Relaxed structures: Hf3TiIr12

One point defect at a time was put into Hf3TiIr12: Hf vacancy (site 1 of 2); Ir vacancy (site 1 of 5). The perfect cell has 32 atoms. Its lattice was held, and the atoms relaxed.

A neutral Hf vacancy (site 1 of 2) in Hf3TiIr12 (P4/mmm), 32-atom cell, relaxed in r2SCAN:
{"group": "I4/mmm", "cell": {"a": 5.546, "c": 31.338}, "sites": [["Hf", "2b", 0, 0, 0.5], ["Hf", "4e", 0, 0, 0.1273], ["Hf", "4e", 0, 0, 0.3789], ["Ir", "4c", 0, 0.5, 0], ["Ir", "4d", 0, 0.5, 0.25], ["Ir", "8g", 0, 0.5, 0.1248], ["Ir", "16m", 0.2373, 0.2373, 0.06], ["Ir", "16m", 0.2491, 0.2491, 0.311], ["Ti", "4e", 0, 0, 0.2495]]}

A neutral Hf vacancy (site 1 of 2) in Hf3TiIr12 (P4/mmm), 32-atom cell, relaxed in PBEsol:
{"group": "I4/mmm", "cell": {"a": 5.521, "c": 31.181}, "sites": [["Hf", "2b", 0, 0, 0.5], ["Hf", "4e", 0, 0, 0.1269], ["Hf", "4e", 0, 0, 0.3787], ["Ir", "4c", 0, 0.5, 0], ["Ir", "4d", 0, 0.5, 0.25], ["Ir", "8g", 0, 0.5, 0.1248], ["Ir", "16m", 0.238, 0.238, 0.0601], ["Ir", "16m", 0.2491, 0.2491, 0.3109], ["Ti", "4e", 0, 0, 0.2496]]}

A neutral Ir vacancy (site 1 of 5) in Hf3TiIr12 (P4/mmm), 32-atom cell, relaxed in r2SCAN:
{"group": "I4/mmm", "cell": {"a": 5.546, "c": 31.338}, "sites": [["Hf", "4c", 0, 0.5, 0], ["Hf", "8g", 0, 0.5, 0.1264], ["Ir", "2a", 0, 0, 0], ["Ir", "4e", 0, 0, 0.1252], ["Ir", "4e", 0, 0, 0.2502], ["Ir", "4e", 0, 0, 0.3738], ["Ir", "16m", 0.2462, 0.2462, 0.437], ["Ir", "16m", 0.2493, 0.2493, 0.1899], ["Ti", "4d", 0, 0.5, 0.25]]}

A neutral Ir vacancy (site 1 of 5) in Hf3TiIr12 (P4/mmm), 32-atom cell, relaxed in PBEsol:
{"group": "I4/mmm", "cell": {"a": 5.521, "c": 31.181}, "sites": [["Hf", "4c", 0, 0.5, 0], ["Hf", "8g", 0, 0.5, 0.1263], ["Ir", "2a", 0, 0, 0], ["Ir", "4e", 0, 0, 0.1254], ["Ir", "4e", 0, 0, 0.2502], ["Ir", "4e", 0, 0, 0.3738], ["Ir", "16m", 0.2465, 0.2465, 0.437], ["Ir", "16m", 0.2495, 0.2495, 0.1899], ["Ti", "4d", 0, 0.5, 0.25]]}
